Relaxed structures: Fm-3m SrS(100) on I4/mmm Sr4P2O(001)

5 cells of SrS(100) on 4 of Sr4P2O(001), with [031] along [010]; the film is strained by +0.7% and +0.7% in the plane and +0.0% along its normal. The learned potential PET-MAD placed the film on the substrate, for up to three pairs of terminations. DFT then relaxed up to 6 Å on each side of the interface, with the rest of the substrate held and the rest of the film rigid, and the same atoms of each slab alone.

The interface (12 O, 24 P, 30 S and 78 Sr atoms), relaxed in r2SCAN+rVV10:
144
Lattice="9.592 0 0 0 9.592 0 0 0 53.76" pbc="T T F"
Sr 0.003 0.01 7.176
Sr 4.799 0.01 7.176
Sr 0.003 4.805 7.176
Sr 4.799 4.805 7.176
P 2.391 2.393 7.742
P 7.187 2.393 7.742
P 2.391 7.189 7.742
P 7.187 7.189 7.742
O -0.001 4.795 9.769
O 4.795 4.795 9.769
O -0.001 9.591 9.769
O 4.795 9.591 9.769
Sr 2.397 0 9.886
Sr 7.193 0 9.886
Sr 4.793 2.398 9.889
Sr 9.589 2.398 9.889
Sr 2.397 4.796 9.886
Sr 7.193 4.796 9.886
Sr 4.793 7.194 9.889
Sr 9.589 7.194 9.889
P 2.398 2.398 12.096
P 7.194 2.398 12.096
P 2.398 7.194 12.096
P 7.194 7.194 12.096
Sr 0 0 12.733
Sr 4.796 0 12.733
Sr 0 4.796 12.733
Sr 4.796 4.796 12.733
Sr 2.398 2.398 15.124
Sr 7.194 2.398 15.124
Sr 2.398 7.194 15.124
Sr 7.194 7.194 15.124
P 0 0 15.761
P 4.796 0 15.761
P 0 4.796 15.761
P 4.796 4.796 15.761
Sr 2.398 0 17.915
Sr 7.194 0 17.915
Sr 0 2.398 17.915
O 2.398 2.398 17.915
Sr 4.796 2.398 17.915
O 7.194 2.398 17.915
Sr 2.398 4.796 17.915
Sr 7.194 4.796 17.915
Sr 0 7.194 17.915
O 2.398 7.194 17.915
Sr 4.796 7.194 17.915
O 7.194 7.194 17.915
P 0 0 20.07
P 4.796 0 20.07
P 0 4.796 20.07
P 4.796 4.796 20.07
Sr 2.398 2.398 20.706
Sr 7.194 2.398 20.706
Sr 2.398 7.194 20.706
Sr 7.194 7.194 20.706
Sr 0 0 23.098
Sr 4.796 0 23.098
Sr 0 4.796 23.098
Sr 4.796 4.796 23.098
P 2.398 2.398 23.734
P 7.194 2.398 23.734
P 2.398 7.194 23.734
P 7.194 7.194 23.734
O 4.756 0.044 25.841
O 4.831 4.857 25.823
Sr 2.449 4.992 25.806
Sr 4.987 7.249 25.824
Sr 2.371 9.418 25.845
Sr 0.133 2.34 25.917
Sr 9.358 7.144 25.889
O 9.563 9.523 25.926
Sr 7.153 0.243 26.035
Sr 4.569 2.454 26.014
Sr 7.221 4.59 25.967
O 0.071 4.745 26.088
P 2.221 2.076 28.135
P 2.526 7.116 28.107
P 7.171 7.416 28.09
P 6.83 2.519 28.151
Sr 4.568 0.095 28.608
Sr 0.091 9.182 28.645
Sr 0.589 4.556 28.659
Sr 5.135 5.256 28.68
Sr 2.903 7.053 31.431
Sr 5.154 2.987 31.543
S 1.883 4.304 31.512
S 0.15 8.111 31.527
Sr 6.929 8.849 31.523
S 4.094 0.24 31.551
Sr 1.256 1.454 31.58
S 5.747 5.921 31.573
S 7.985 2.191 31.736
Sr 8.607 5.132 31.788
S 4.948 3.152 34.531
Sr 2.078 4.18 34.54
S 3.005 7.036 34.54
S 6.873 8.893 34.541
Sr 4.016 0.28 34.572
S 1.179 1.294 34.57
Sr 7.855 2.188 34.608
S 8.754 5.143 34.62
Sr 5.836 6.047 34.577
Sr 0.17 8.031 34.56
S 3.993 0.308 37.569
Sr 1.115 1.267 37.569
S 7.83 2.226 37.569
Sr 4.952 3.186 37.569
S 2.074 4.145 37.569
Sr 8.789 5.104 37.569
S 5.911 6.063 37.569
Sr 3.034 7.022 37.569
S 0.156 7.981 37.569
Sr 6.87 8.941 37.569
Sr 3.993 0.308 40.582
S 1.115 1.267 40.582
Sr 7.83 2.226 40.582
S 4.952 3.186 40.582
Sr 2.074 4.145 40.582
S 8.789 5.104 40.582
Sr 5.911 6.063 40.582
S 3.034 7.022 40.582
Sr 0.156 7.981 40.582
S 6.87 8.941 40.582
S 3.996 0.309 43.583
Sr 1.121 1.268 43.597
S 7.833 2.228 43.583
Sr 4.958 3.187 43.597
S 2.078 4.146 43.583
Sr 8.795 5.105 43.597
S 5.915 6.064 43.583
Sr 3.04 7.024 43.597
S 0.16 7.983 43.583
Sr 6.876 8.942 43.597
Sr 3.997 0.306 46.529
Sr 7.834 2.224 46.529
Sr 2.079 4.143 46.529
Sr 5.915 6.061 46.529
Sr 0.16 7.979 46.529
S 1.12 1.266 46.577
S 4.956 3.184 46.577
S 8.793 5.103 46.577
S 3.038 7.021 46.577
S 6.875 8.94 46.577

The strained slab of Fm-3m SrS(100) alone (30 S and 30 Sr atoms), relaxed in r2SCAN+rVV10:
60
Lattice="9.592 0 0 0 9.592 0 0 0 28.8" pbc="T T F"
S 3.995 0.311 6.901
Sr 1.118 1.27 6.945
S 7.834 2.229 6.896
Sr 4.957 3.188 6.945
S 2.077 4.146 6.897
Sr 8.792 5.105 6.945
S 5.915 6.065 6.898
Sr 3.037 7.024 6.945
S 0.16 7.983 6.896
Sr 6.873 8.942 6.946
Sr 3.993 0.312 9.878
S 1.116 1.271 9.896
Sr 7.829 2.225 9.879
S 4.951 3.189 9.896
Sr 2.076 4.148 9.879
S 8.789 5.107 9.895
Sr 5.914 6.068 9.879
S 3.035 7.026 9.896
Sr 0.159 7.983 9.878
S 6.872 8.947 9.895
S 3.993 0.312 12.896
Sr 1.115 1.271 12.896
S 7.83 2.23 12.896
Sr 4.952 3.189 12.896
S 2.075 4.149 12.896
Sr 8.789 5.108 12.896
S 5.912 6.067 12.896
Sr 3.034 7.026 12.896
S 0.156 7.985 12.896
Sr 6.871 8.944 12.896
Sr 3.993 0.312 15.909
S 1.115 1.271 15.909
Sr 7.83 2.23 15.909
S 4.952 3.189 15.909
Sr 2.075 4.149 15.909
S 8.789 5.108 15.909
Sr 5.912 6.067 15.909
S 3.034 7.026 15.909
Sr 0.156 7.985 15.909
S 6.871 8.944 15.909
S 3.997 0.313 18.91
Sr 1.122 1.272 18.924
S 7.833 2.231 18.91
Sr 4.958 3.19 18.924
S 2.078 4.15 18.91
Sr 8.795 5.109 18.924
S 5.915 6.068 18.91
Sr 3.04 7.027 18.924
S 0.16 7.986 18.91
Sr 6.877 8.946 18.924
Sr 3.997 0.309 21.857
S 1.12 1.27 21.904
Sr 7.834 2.228 21.857
S 4.957 3.188 21.904
Sr 2.079 4.146 21.857
S 8.793 5.106 21.904
Sr 5.916 6.065 21.857
S 3.038 7.025 21.904
Sr 0.161 7.983 21.857
S 6.875 8.943 21.904
